Relaxed point defects in MgCd7O8 (P3m1)

Each is one defect in a periodic cell, named by the atoms that it adds and removes. Nearby atoms may have rearranged, and its site needn't be the most stable one. Unless it was free, the lattice is the bulk crystal's, which may come from another functional.

Ga in place of one Cd atom (Cd41GaMg6O48, charge +1), relaxed in r2SCAN:
96
Lattice="0 0 -11.1953 0 -12.4411 0 -10.7743 -6.2206 0" pbc="T T T"
O -7.196 -12.448 -9.254
O -0.002 -12.425 -9.252
O -3.578 -6.226 -9.254
O -5.453 -15.554 -9.034
O -3.565 -12.381 -9.032
O -9.017 -9.384 -9.033
O -5.324 -9.333 -9.034
O -7.211 -6.16 -9.033
O -1.759 -3.165 -9.033
O -9.23 -15.405 -8.931
O -1.545 -9.187 -8.931
O -0.001 -6.509 -8.931
Cd -7.185 -8.292 -8.483
Cd -3.591 -2.072 -8.485
Cd -9.048 -17.605 -8.427
Cd -7.234 -14.462 -8.425
Cd -8.961 -11.472 -8.428
Cd -5.445 -11.434 -8.416
Cd -1.729 -11.385 -8.424
Ga -0.001 -8.293 -8.372
Cd -3.54 -8.243 -8.429
Cd -1.814 -5.252 -8.425
Cd -5.33 -5.213 -8.415
Cd -0.001 -2.007 -8.414
O 0.001 -8.297 -6.5
O -7.183 -8.295 -6.267
O -3.591 -2.075 -6.27
O -9.137 -17.694 -6.214
O -7.204 -14.346 -6.213
O -8.842 -11.508 -6.215
O -5.536 -11.491 -6.195
O -1.639 -11.473 -6.211
O -3.57 -8.125 -6.216
O -5.239 -5.271 -6.195
O -1.932 -5.288 -6.213
O 0 -1.903 -6.194
Cd -8.961 -15.564 -5.67
Cd -5.418 -15.56 -5.665
Cd -3.584 -12.411 -5.663
Cd -9.003 -9.355 -5.664
Cd -5.355 -9.34 -5.666
Cd -1.812 -9.342 -5.67
Cd -7.192 -6.189 -5.664
Cd 0.001 -6.203 -5.673
Cd -1.772 -3.134 -5.664
Mg -7.187 -12.443 -5.61
Mg 0 -12.439 -5.609
Mg -3.589 -6.224 -5.61
O -7.199 -12.448 -3.651
O -3.578 -6.23 -3.651
O 0 -12.424 -3.649
O -8.975 -15.553 -3.469
O -1.801 -9.333 -3.469
O 0 -6.215 -3.472
O -5.416 -15.557 -3.441
O -3.583 -12.411 -3.439
O -9.001 -9.353 -3.441
O -5.359 -9.336 -3.442
O -7.193 -6.189 -3.44
O -1.776 -3.132 -3.441
Cd -3.591 -14.513 -2.855
Cd -7.185 -8.292 -2.859
Cd -9.027 -17.638 -2.806
Cd -7.194 -14.465 -2.811
Cd -8.943 -11.437 -2.809
Cd -5.441 -11.432 -2.839
Cd -1.749 -11.418 -2.809
Cd -0.001 -8.293 -2.829
Cd -3.582 -8.245 -2.808
Cd -5.335 -5.212 -2.839
Cd -1.832 -5.217 -2.812
Cd -0.001 -2.012 -2.837
O -9.123 -17.68 -0.569
O -7.207 -14.362 -0.573
O -8.86 -11.504 -0.572
O -5.548 -11.499 -0.608
O -1.652 -11.46 -0.572
O -7.184 -8.296 -0.635
O 0.001 -8.297 -0.632
O -3.566 -8.142 -0.571
O -5.227 -5.278 -0.608
O -1.915 -5.285 -0.574
O -3.59 -2.076 -0.631
O 0 -1.888 -0.606
Cd -3.6 -12.405 -0.067
Cd -5.359 -9.358 -0.068
Cd -9.017 -9.343 -0.068
Cd -7.174 -6.185 -0.067
Cd -5.415 -3.137 -0.068
Cd -1.757 -3.124 -0.067
Cd -8.969 -15.556 -0.014
Mg -7.192 -12.447 -0.015
Mg -0.001 -12.431 -0.013
Cd -1.804 -9.336 -0.015
Mg -3.583 -6.226 -0.015
Cd -0.001 -6.214 -0.016

Ga in place of one Cd atom (Cd41GaMg6O48, charge +1), relaxed in HSE06:
96
Lattice="0 0 -11.1953 0 -12.4411 0 -10.7743 -6.2206 0" pbc="T T T"
O -7.193 -12.444 -9.246
O -0.002 -12.43 -9.244
O -3.583 -6.223 -9.246
O -5.451 -15.55 -9.033
O -3.561 -12.384 -9.032
O -9.012 -9.384 -9.032
O -5.324 -9.33 -9.033
O -7.214 -6.163 -9.032
O -1.763 -3.164 -9.032
O -9.224 -15.409 -8.936
O -1.55 -9.188 -8.936
O -0.001 -6.506 -8.935
Cd -7.184 -8.292 -8.477
Cd -3.59 -2.072 -8.479
Cd -9.048 -17.612 -8.424
Cd -7.227 -14.458 -8.422
Cd -8.957 -11.469 -8.424
Cd -5.438 -11.431 -8.415
Cd -1.728 -11.391 -8.422
Ga 0.001 -8.296 -8.386
Cd -3.548 -8.238 -8.425
Cd -5.338 -5.21 -8.416
Cd -1.819 -5.249 -8.422
Cd -0.001 -2.014 -8.414
O 0 -8.297 -6.514
O -7.183 -8.295 -6.267
O -3.591 -2.075 -6.268
O -9.128 -17.692 -6.216
O -7.202 -14.354 -6.214
O -8.848 -11.502 -6.216
O -5.529 -11.487 -6.198
O -1.648 -11.471 -6.214
O -3.573 -8.134 -6.216
O -5.246 -5.267 -6.198
O -1.926 -5.282 -6.214
O 0 -1.91 -6.197
Cd -8.962 -15.563 -5.676
Cd -5.415 -15.56 -5.661
Cd -3.585 -12.415 -5.66
Cd -9 -9.352 -5.66
Cd -5.359 -9.339 -5.662
Cd -1.813 -9.342 -5.675
Cd -7.19 -6.194 -5.66
Cd 0.001 -6.204 -5.677
Cd -1.775 -3.131 -5.66
Mg -7.186 -12.443 -5.607
Mg 0 -12.439 -5.607
Mg -3.589 -6.223 -5.607
O -7.198 -12.448 -3.64
O 0 -12.423 -3.639
O -3.579 -6.228 -3.64
O -8.978 -15.551 -3.479
O -1.798 -9.33 -3.478
O 0 -6.218 -3.479
O -5.413 -15.555 -3.439
O -3.583 -12.415 -3.438
O -8.997 -9.349 -3.439
O -5.363 -9.334 -3.44
O -7.193 -6.193 -3.438
O -1.779 -3.128 -3.438
Cd -7.185 -8.292 -2.854
Cd -3.591 -2.072 -2.851
Cd -9.023 -17.634 -2.81
Cd -7.195 -14.471 -2.814
Cd -8.948 -11.434 -2.812
Cd -5.436 -11.431 -2.84
Cd -1.753 -11.414 -2.812
Cd -3.581 -8.251 -2.812
Cd -0.001 -8.293 -2.831
Cd -5.34 -5.21 -2.84
Cd -1.827 -5.214 -2.814
Cd -0.001 -2.015 -2.839
O -9.116 -17.675 -0.572
O -7.209 -14.372 -0.576
O -8.869 -11.5 -0.574
O -5.54 -11.495 -0.61
O -1.659 -11.454 -0.574
O -7.184 -8.296 -0.631
O 0 -8.297 -0.641
O -3.565 -8.152 -0.574
O -5.235 -5.275 -0.61
O -1.906 -5.28 -0.576
O -3.591 -2.076 -0.629
O 0 -1.896 -0.609
Cd -3.6 -12.408 -0.064
Cd -5.362 -9.358 -0.064
Cd -9.015 -9.341 -0.064
Cd -7.175 -6.188 -0.064
Cd -5.413 -3.138 -0.065
Cd -1.76 -3.122 -0.064
Cd -8.976 -15.553 -0.02
Mg -7.191 -12.447 -0.014
Mg -0.001 -12.431 -0.012
Cd -1.798 -9.333 -0.02
Mg -3.583 -6.226 -0.014
Cd -0.001 -6.221 -0.02

Ga in place of one Cd atom (Cd41GaMg6O48, atomic moments summing to 0.5 μB), relaxed in HSE06:
96
Lattice="0 0 -11.1953 0 -12.4411 0 -10.7743 -6.2206 0" pbc="T T T"
O -7.195 -12.441 -9.249
O -0.002 -12.424 -9.248
O -3.582 -6.221 -9.249
O -5.451 -15.549 -9.032
O -3.563 -12.381 -9.031
O -9.014 -9.381 -9.032
O -5.325 -9.328 -9.032
O -7.214 -6.16 -9.031
O -1.762 -3.161 -9.032
O -9.231 -15.401 -8.938
O -1.546 -9.182 -8.938
O -0.001 -6.507 -8.938
Cd -3.591 -14.511 -8.479
Cd -7.185 -8.29 -8.478
Cd -9.048 -17.605 -8.426
Cd -7.231 -14.457 -8.427
Cd -8.959 -11.467 -8.426
Cd -5.439 -11.429 -8.415
Cd -1.729 -11.385 -8.426
Ga -0.001 -8.291 -8.384
Cd -3.545 -8.236 -8.428
Cd -5.338 -5.208 -8.415
Cd -1.817 -5.247 -8.425
Cd -0.001 -2.01 -8.415
O -0.001 -8.291 -6.515
O -3.593 -14.511 -6.268
O -7.185 -8.29 -6.267
O -9.131 -17.684 -6.217
O -7.204 -14.346 -6.218
O -8.848 -11.499 -6.217
O -5.53 -11.482 -6.197
O -1.646 -11.464 -6.217
O -3.572 -8.126 -6.218
O -5.246 -5.262 -6.197
O -1.928 -5.278 -6.217
O -0.001 -1.903 -6.197
Cd -8.963 -15.555 -5.675
Cd -5.417 -15.554 -5.661
Cd -3.584 -12.41 -5.66
Cd -9.001 -9.347 -5.661
Cd -5.359 -9.333 -5.662
Cd -1.813 -9.335 -5.675
Cd -7.193 -6.188 -5.66
Cd -0.001 -6.2 -5.676
Cd -1.776 -3.126 -5.661
Mg -7.187 -12.437 -5.611
Mg -0.001 -12.433 -5.611
Mg -3.59 -6.217 -5.61
O -7.197 -12.445 -3.646
O -0.001 -12.421 -3.646
O -3.579 -6.225 -3.645
O -8.977 -15.549 -3.478
O -1.799 -9.329 -3.478
O -0.001 -6.216 -3.478
O -5.414 -15.552 -3.44
O -3.583 -12.414 -3.439
O -8.998 -9.347 -3.441
O -5.363 -9.332 -3.441
O -7.194 -6.192 -3.439
O -1.778 -3.127 -3.44
Cd -9.025 -17.633 -2.813
Cd -7.195 -14.466 -2.815
Cd -3.592 -14.512 -2.848
Cd -8.947 -11.433 -2.816
Cd -5.436 -11.429 -2.841
Cd -1.752 -11.414 -2.813
Cd -7.185 -8.291 -2.849
Cd -0.001 -8.292 -2.831
Cd -3.582 -8.246 -2.814
Cd -5.34 -5.209 -2.841
Cd -1.829 -5.213 -2.816
Cd -0.001 -2.012 -2.84
O -9.119 -17.672 -0.577
O -3.592 -14.513 -0.627
O -7.209 -14.364 -0.579
O -8.866 -11.497 -0.579
O -5.541 -11.491 -0.612
O -1.657 -11.452 -0.578
O -7.185 -8.292 -0.628
O -0.001 -8.292 -0.639
O -3.567 -8.144 -0.578
O -5.235 -5.27 -0.612
O -1.91 -5.277 -0.58
O -0.001 -1.891 -0.611
Cd -3.6 -12.403 -0.062
Cd -5.361 -9.354 -0.063
Cd -9.016 -9.338 -0.063
Cd -7.176 -6.183 -0.062
Cd -5.416 -3.133 -0.064
Cd -1.76 -3.118 -0.062
Cd -8.974 -15.55 -0.021
Mg -7.191 -12.441 -0.017
Mg -0.001 -12.428 -0.016
Cd -1.802 -9.33 -0.021
Mg -3.585 -6.22 -0.017
Cd -0.001 -6.213 -0.023

Sb in place of one Mg atom (Cd42Mg5O48Sb, charge +3), loosely relaxed in r2SCAN:
96
Lattice="0 0 -11.1953 0 -12.4411 0 -10.7743 -6.2206 0" pbc="T T T"
Sb -10.772 -6.221 -11.185
O -7.183 -12.443 -9.268
O -3.589 -6.222 -9.269
O 0.001 -0.002 -9.282
O -8.977 -15.598 -9.063
O -3.55 -12.416 -9.062
O -1.796 -9.379 -9.064
O -9.019 -9.307 -9.061
O -7.224 -6.196 -9.062
O -1.754 -3.086 -9.06
O -5.361 -9.344 -9.045
O 0.001 -6.191 -9.045
O -5.412 -3.125 -9.046
Cd -7.187 -14.456 -8.426
Cd -3.604 -14.52 -8.431
Cd -8.923 -11.429 -8.426
Cd -5.436 -11.438 -8.428
Cd -7.169 -8.3 -8.432
Cd 0 -8.28 -8.435
Cd -3.584 -8.235 -8.427
Cd -5.337 -5.218 -8.428
Cd -1.849 -5.207 -8.426
Cd -8.93 -17.595 -8.258
Cd -1.844 -11.375 -8.257
Cd -10.773 -8.348 -8.257
O -10.773 -14.53 -6.236
O -7.184 -14.347 -6.218
O -8.829 -11.49 -6.218
O -5.532 -11.496 -6.22
O -7.191 -8.292 -6.234
O -3.587 -8.127 -6.218
O -5.241 -5.276 -6.22
O -1.943 -5.269 -6.218
O -3.58 -2.072 -6.234
O -1.646 -11.494 -6.092
O -10.773 -8.124 -6.092
O -9.126 -5.273 -6.094
Cd -5.351 -9.354 -5.691
Cd 0.001 -6.185 -5.689
Cd -5.42 -3.134 -5.69
Cd -8.939 -15.526 -5.624
Mg -7.182 -12.444 -5.636
Cd -3.635 -12.426 -5.621
Cd -8.971 -9.38 -5.622
Cd -1.832 -9.304 -5.621
Cd -7.139 -6.206 -5.622
Mg -3.591 -6.223 -5.636
Cd -1.799 -3.16 -5.622
Mg -10.773 -6.223 -5.525
O -7.182 -12.442 -3.685
O -3.59 -6.221 -3.685
O -5.356 -9.348 -3.476
O -10.772 -6.221 -3.54
O 0.001 -6.185 -3.473
O -5.416 -3.128 -3.474
O -8.95 -15.537 -3.395
O -3.618 -12.422 -3.392
O -8.979 -9.362 -3.393
O -1.822 -9.316 -3.392
O -7.156 -6.201 -3.393
O -1.793 -3.141 -3.393
Cd -1.801 -11.4 -2.954
Cd -10.772 -8.304 -2.953
Cd -8.97 -5.178 -2.952
Cd -10.773 -14.48 -2.881
Cd -7.152 -8.309 -2.882
Cd -3.62 -2.089 -2.881
Cd -7.149 -14.437 -2.847
Cd -8.926 -11.471 -2.846
Cd -5.471 -11.412 -2.845
Cd -3.624 -8.216 -2.846
Cd -5.301 -5.193 -2.845
Cd -1.846 -5.25 -2.846
O -10.772 -14.564 -0.662
O -7.221 -8.274 -0.664
O -3.549 -2.053 -0.663
O -7.136 -14.337 -0.621
O -8.845 -11.535 -0.621
O -5.564 -11.457 -0.62
O -1.564 -11.54 -0.576
O -3.634 -8.116 -0.621
O -10.773 -8.032 -0.575
O -9.206 -5.319 -0.576
O -1.927 -5.314 -0.621
O -5.208 -5.237 -0.62
Cd -5.383 -9.333 -0.058
Cd 0.001 -6.221 -0.058
Cd -5.387 -3.113 -0.059
Cd -8.907 -15.435 -0.046
Mg -7.182 -12.443 -0.023
Cd -3.727 -12.443 -0.045
Cd -8.907 -9.452 -0.043
Cd -1.863 -9.216 -0.048
Cd -7.045 -6.223 -0.045
Mg -3.59 -6.222 -0.023
Cd -1.863 -3.232 -0.043

Sb in place of one Mg atom (Cd42Mg5O48Sb, charge +2, atomic moments summing to 0.7 μB), loosely relaxed in r2SCAN:
96
Lattice="0 0 -11.1953 0 -12.4411 0 -10.7743 -6.2206 0" pbc="T T T"
O -7.181 -12.442 -9.266
O -3.591 -6.221 -9.266
O 0.001 -0.004 -9.269
O -8.972 -15.595 -9.058
O -3.556 -12.415 -9.057
O -1.801 -9.375 -9.059
O -9.016 -9.315 -9.057
O -7.217 -6.196 -9.057
O -1.756 -3.095 -9.056
O -5.362 -9.344 -9.041
O 0.001 -6.194 -9.04
O -5.41 -3.124 -9.041
Cd -7.188 -14.456 -8.425
Cd -8.924 -11.43 -8.426
Cd -5.433 -11.438 -8.427
Cd -7.173 -8.299 -8.436
Cd 0.001 -8.287 -8.439
Cd -3.583 -8.236 -8.426
Cd -5.339 -5.218 -8.427
Cd -1.849 -5.21 -8.425
Cd -3.599 -2.077 -8.435
Cd -1.83 -11.384 -8.275
Cd -10.773 -8.339 -8.272
Cd -8.942 -5.164 -8.276
O -10.773 -14.527 -6.237
O -7.185 -14.344 -6.215
O -8.828 -11.49 -6.215
O -5.535 -11.495 -6.217
O -7.19 -8.291 -6.235
O -3.587 -8.123 -6.216
O -5.239 -5.274 -6.216
O -1.944 -5.269 -6.215
O -3.582 -2.07 -6.235
O -1.646 -11.492 -6.101
O -10.773 -8.124 -6.1
O -9.125 -5.272 -6.103
Cd -10.773 -12.405 -5.69
Cd -5.351 -9.352 -5.691
Cd -5.421 -3.132 -5.689
Cd -8.94 -15.53 -5.628
Mg -7.182 -12.442 -5.631
Cd -3.63 -12.422 -5.626
Cd -8.975 -9.376 -5.626
Cd -1.832 -9.309 -5.627
Cd -7.143 -6.202 -5.626
Mg -3.591 -6.221 -5.631
Cd -1.796 -3.156 -5.627
Mg -10.773 -6.222 -5.536
O -7.182 -12.442 -3.681
O -3.59 -6.222 -3.681
O -10.773 -6.222 -3.559
O -10.773 -12.408 -3.474
O -5.356 -9.349 -3.475
O -5.415 -3.128 -3.474
O -8.949 -15.539 -3.402
O -3.617 -12.422 -3.399
O -8.98 -9.363 -3.4
O -1.823 -9.318 -3.401
O -7.156 -6.202 -3.399
O -1.791 -3.142 -3.401
Cd -10.772 -14.486 -2.876
Cd -1.796 -11.404 -2.937
Cd -10.773 -8.297 -2.937
Cd -7.155 -8.309 -2.879
Cd -8.977 -5.184 -2.936
Cd -3.616 -2.088 -2.877
Cd -7.151 -14.441 -2.841
Cd -8.928 -11.47 -2.84
Cd -5.468 -11.414 -2.839
Cd -3.621 -8.22 -2.84
Cd -5.305 -5.194 -2.839
Cd -1.844 -5.249 -2.84
O -10.772 -14.551 -0.658
O -7.212 -8.277 -0.661
O -3.559 -2.056 -0.66
O -7.141 -14.334 -0.617
O -8.84 -11.531 -0.617
O -5.564 -11.46 -0.617
O -1.596 -11.521 -0.579
O -10.773 -8.068 -0.581
O -3.63 -8.113 -0.617
O -9.176 -5.3 -0.579
O -1.931 -5.311 -0.617
O -5.208 -5.24 -0.616
Cd -10.773 -12.432 -0.056
Cd -5.377 -9.336 -0.056
Cd -5.394 -3.115 -0.056
Cd -8.912 -15.452 -0.048
Mg -7.182 -12.442 -0.02
Cd -3.711 -12.435 -0.049
Cd -8.919 -9.439 -0.048
Cd -1.859 -9.231 -0.05
Sb -10.773 -6.221 -0.003
Cd -7.062 -6.215 -0.049
Mg -3.59 -6.221 -0.02
Cd -1.852 -3.219 -0.047

Sb in place of one Mg atom (Cd84Mg11O96Sb, charge +1), relaxed in r2SCAN:
192
Lattice="7.1829 -12.4411 0 -7.1829 -12.4411 0 0 0 -16.7929" pbc="T T T"
O 0 -12.437 -14.851
O -3.589 -6.222 -14.851
O 3.588 -6.223 -14.851
O 0 0.001 -14.895
O 0 -18.648 -14.652
O -1.784 -15.558 -14.652
O 1.784 -15.557 -14.652
O -5.38 -9.363 -14.65
O -3.615 -12.419 -14.648
O 3.616 -12.418 -14.648
O 5.379 -9.363 -14.65
O -1.83 -9.349 -14.63
O 1.829 -9.349 -14.63
O -0.001 -6.182 -14.63
O -1.763 -3.1 -14.65
O 1.763 -3.101 -14.649
Cd 0 -8.294 -14.062
Cd 0 -20.729 -14.021
Cd -1.84 -17.65 -14.023
Cd 1.839 -17.65 -14.023
Cd -3.586 -14.519 -14.02
Cd 0 -14.464 -14.023
Cd 3.586 -14.518 -14.021
Cd -1.748 -11.437 -14
Cd 1.748 -11.437 -14
Cd -3.597 -8.236 -14
Cd 3.597 -8.237 -14
Cd -1.849 -5.208 -14.001
Cd 1.848 -5.209 -14.001
Cd -5.361 -11.389 -13.9
Cd 5.362 -11.389 -13.901
Cd 0 -2.102 -13.901
O 0 -8.295 -11.852
O 0 -20.751 -11.82
O -1.945 -17.712 -11.807
O 1.944 -17.712 -11.807
O -3.602 -14.51 -11.819
O 3.603 -14.509 -11.819
O 0 -14.343 -11.807
O -1.656 -11.498 -11.788
O 1.655 -11.498 -11.789
O -3.603 -8.127 -11.788
O 3.602 -8.127 -11.789
O -1.948 -5.26 -11.789
O 1.946 -5.26 -11.789
O -5.546 -11.498 -11.734
O 5.545 -11.497 -11.735
O 0 -1.891 -11.735
Cd 0 -18.626 -11.259
Cd -1.762 -15.571 -11.258
Cd 1.764 -15.57 -11.259
Cd -1.823 -9.346 -11.261
Cd 1.824 -9.347 -11.261
Cd -0.001 -6.188 -11.261
Mg -3.589 -18.661 -11.211
Mg 3.588 -18.661 -11.211
Cd -3.582 -12.413 -11.192
Mg -0.001 -12.445 -11.211
Cd 3.581 -12.413 -11.191
Cd -5.357 -9.338 -11.192
Cd 5.357 -9.338 -11.192
Cd -1.775 -3.134 -11.192
Cd 1.775 -3.134 -11.193
Mg 0 -0.001 -11.119
O -3.589 -18.662 -9.262
O 3.589 -18.662 -9.262
O 0 -12.444 -9.262
O 0 -0.001 -9.17
O 0 -18.638 -9.045
O -1.772 -15.566 -9.045
O 1.773 -15.565 -9.045
O -3.598 -12.414 -8.982
O 3.599 -12.414 -8.982
O -5.365 -9.353 -8.982
O 5.366 -9.353 -8.983
O -1.821 -9.346 -9.047
O 1.821 -9.346 -9.047
O 0 -6.193 -9.048
O -1.767 -3.12 -8.983
O 1.767 -3.12 -8.983
Cd 0 -8.296 -8.477
Cd 0 -20.723 -8.433
Cd -1.843 -17.655 -8.424
Cd 1.843 -17.654 -8.424
Cd -3.579 -14.524 -8.433
Cd 0 -14.46 -8.424
Cd 3.579 -14.524 -8.433
Cd -1.734 -11.428 -8.415
Cd 1.735 -11.429 -8.414
Cd -3.581 -8.23 -8.414
Cd 3.581 -8.231 -8.414
Cd -1.847 -5.228 -8.415
Cd 1.846 -5.228 -8.415
Cd -5.432 -11.432 -8.339
Cd 5.433 -11.432 -8.339
Cd 0 -2.023 -8.34
O 0 -8.294 -6.265
O 0 -20.725 -6.218
O -1.946 -17.712 -6.206
O 1.946 -17.711 -6.206
O -3.582 -14.519 -6.219
O 3.583 -14.519 -6.219
O 0 -14.339 -6.206
O -1.637 -11.487 -6.195
O 1.637 -11.487 -6.195
O -3.584 -8.114 -6.195
O 3.584 -8.114 -6.195
O -1.948 -5.28 -6.195
O 1.947 -5.28 -6.195
O -5.534 -11.489 -6.103
O 5.534 -11.488 -6.104
O 0.001 -1.904 -6.105
Cd 0 -18.609 -5.662
Cd -1.749 -15.577 -5.663
Cd 1.75 -15.577 -5.662
Cd -3.563 -12.413 -5.663
Cd 3.563 -12.412 -5.664
Cd -5.348 -9.319 -5.663
Cd -1.818 -9.343 -5.677
Cd 1.819 -9.343 -5.677
Cd 5.349 -9.319 -5.663
Cd 0 -6.193 -5.677
Cd -1.786 -3.149 -5.664
Cd 1.786 -3.148 -5.664
Mg -3.587 -18.658 -5.618
Mg 3.586 -18.658 -5.617
Mg -0.001 -12.445 -5.617
Mg 0 0 -5.556
O -3.581 -18.656 -3.668
O 3.581 -18.655 -3.668
O 0 -12.45 -3.668
O 0.001 -0.001 -3.573
O -1.813 -9.34 -3.459
O 1.813 -9.339 -3.459
O 0 -6.2 -3.459
O 0 -18.62 -3.443
O -1.758 -15.572 -3.443
O 1.758 -15.571 -3.443
O -3.562 -12.423 -3.425
O 3.564 -12.422 -3.425
O -5.357 -9.315 -3.424
O 5.357 -9.315 -3.424
O -1.795 -3.143 -3.426
O 1.795 -3.144 -3.426
Cd 5.386 -11.403 -2.951
Cd 0.001 -2.078 -2.95
Cd 0 -20.71 -2.886
Cd -3.569 -14.527 -2.887
Cd 3.57 -14.527 -2.887
Cd -5.383 -11.403 -2.95
Cd 0 -8.293 -2.872
Cd -1.846 -17.654 -2.82
Cd 1.846 -17.653 -2.819
Cd 0 -14.453 -2.82
Cd -1.721 -11.415 -2.838
Cd 1.722 -11.415 -2.839
Cd -3.564 -8.222 -2.839
Cd 3.565 -8.222 -2.839
Cd -1.844 -5.242 -2.839
Cd 1.844 -5.243 -2.839
O -0.001 -20.746 -0.665
O -3.603 -14.509 -0.666
O 3.601 -14.509 -0.666
O 0 -8.294 -0.659
O -1.953 -17.714 -0.596
O 1.951 -17.714 -0.595
O -0.001 -14.331 -0.596
O -5.557 -11.501 -0.593
O -1.624 -11.471 -0.615
O 1.624 -11.472 -0.615
O 5.558 -11.502 -0.591
O -3.565 -8.109 -0.616
O 3.565 -8.109 -0.616
O -1.942 -5.3 -0.616
O 1.94 -5.3 -0.616
O 0 -1.879 -0.592
Cd -0.001 -18.618 -0.074
Cd -1.759 -15.571 -0.075
Cd 1.757 -15.571 -0.075
Cd -1.812 -9.337 -0.052
Cd 1.812 -9.338 -0.052
Cd -0.001 -6.202 -0.052
Cd -1.85 -21.674 -0.045
Cd 1.849 -21.673 -0.045
Cd -5.33 -15.648 -0.045
Cd 5.329 -15.647 -0.045
Cd -3.479 -12.445 -0.043
Mg 0 -12.435 -0.009
Cd 3.48 -12.444 -0.043
Mg -3.59 -6.221 -0.009
Mg 3.588 -6.222 -0.009
Sb 0 0.001 -0.042

Sb in place of one Mg atom (Cd42Mg5O48Sb, charge +3), relaxed in HSE06:
96
Lattice="0 0 -11.1953 0 -12.4411 0 -10.7743 -6.2206 0" pbc="T T T"
Sb -10.772 -6.222 -11.183
O -7.183 -12.442 -9.265
O -10.773 -6.222 -9.288
O -3.59 -6.221 -9.265
O -8.971 -15.584 -9.058
O -3.565 -12.418 -9.057
O -1.801 -9.364 -9.059
O -9.01 -9.319 -9.057
O -7.208 -6.197 -9.057
O -1.763 -3.099 -9.056
O -5.369 -9.34 -9.041
O 0.001 -6.2 -9.041
O -5.404 -3.12 -9.041
Cd -7.179 -14.453 -8.423
Cd -8.926 -11.437 -8.424
Cd -5.442 -11.431 -8.425
Cd -7.174 -8.297 -8.423
Cd 0.001 -8.285 -8.425
Cd -3.593 -8.233 -8.424
Cd -5.331 -5.211 -8.425
Cd -1.846 -5.217 -8.424
Cd -3.599 -2.077 -8.423
Cd -1.864 -11.363 -8.279
Cd -8.909 -5.143 -8.28
Cd 0.001 -2.153 -8.278
O -7.185 -14.357 -6.218
O -8.837 -11.485 -6.219
O -5.523 -11.491 -6.219
O -7.191 -8.292 -6.231
O 0.001 -8.308 -6.232
O -3.586 -8.137 -6.218
O -5.249 -5.27 -6.219
O -1.935 -5.264 -6.218
O -3.581 -2.071 -6.231
O -1.656 -11.488 -6.123
O -10.773 -8.136 -6.122
O -9.116 -5.267 -6.124
Cd -10.773 -12.409 -5.683
Cd -5.355 -9.351 -5.684
Cd -5.416 -3.131 -5.683
Cd -8.944 -15.522 -5.618
Mg -7.182 -12.444 -5.637
Cd -3.635 -12.431 -5.617
Cd -8.967 -9.378 -5.618
Cd -1.828 -9.302 -5.617
Mg -10.773 -6.223 -5.56
Cd -7.138 -6.21 -5.617
Mg -3.59 -6.223 -5.637
Cd -1.805 -3.158 -5.618
O -7.182 -12.441 -3.678
O -3.59 -6.221 -3.678
O 0.001 0 -3.568
O -5.365 -9.343 -3.472
O 0.001 -6.195 -3.471
O -5.407 -3.122 -3.471
O -8.951 -15.541 -3.392
O -3.613 -12.422 -3.391
O -8.982 -9.358 -3.392
O -1.821 -9.32 -3.391
O -7.16 -6.201 -3.391
O -1.79 -3.137 -3.392
Cd -1.794 -11.404 -2.974
Cd -10.773 -8.294 -2.975
Cd -8.978 -5.183 -2.974
Cd -10.773 -14.487 -2.872
Cd -7.147 -14.442 -2.851
Cd -8.932 -11.47 -2.851
Cd -7.158 -8.306 -2.873
Cd -3.625 -8.221 -2.851
Cd -5.305 -5.189 -2.85
Cd -1.841 -5.249 -2.851
Cd -3.614 -2.086 -2.872
Cd -5.467 -11.409 -2.85
O -10.772 -14.549 -0.656
O -7.208 -8.281 -0.657
O -3.562 -2.06 -0.657
O -7.143 -14.347 -0.624
O -8.849 -11.525 -0.624
O -5.552 -11.458 -0.623
O -1.558 -11.544 -0.573
O -3.628 -8.126 -0.624
O -10.773 -8.024 -0.573
O -9.213 -5.323 -0.573
O -1.921 -5.304 -0.624
O -5.219 -5.238 -0.623
Cd -8.918 -15.416 -0.032
Cd -3.739 -12.462 -0.031
Cd -10.773 -12.433 -0.05
Mg -7.182 -12.444 -0.025
Cd -8.886 -9.454 -0.031
Cd -5.375 -9.338 -0.05
Cd -1.853 -9.196 -0.033
Cd -7.032 -6.242 -0.031
Mg -3.589 -6.222 -0.025
Cd -1.884 -3.233 -0.03
Cd -5.395 -3.118 -0.05
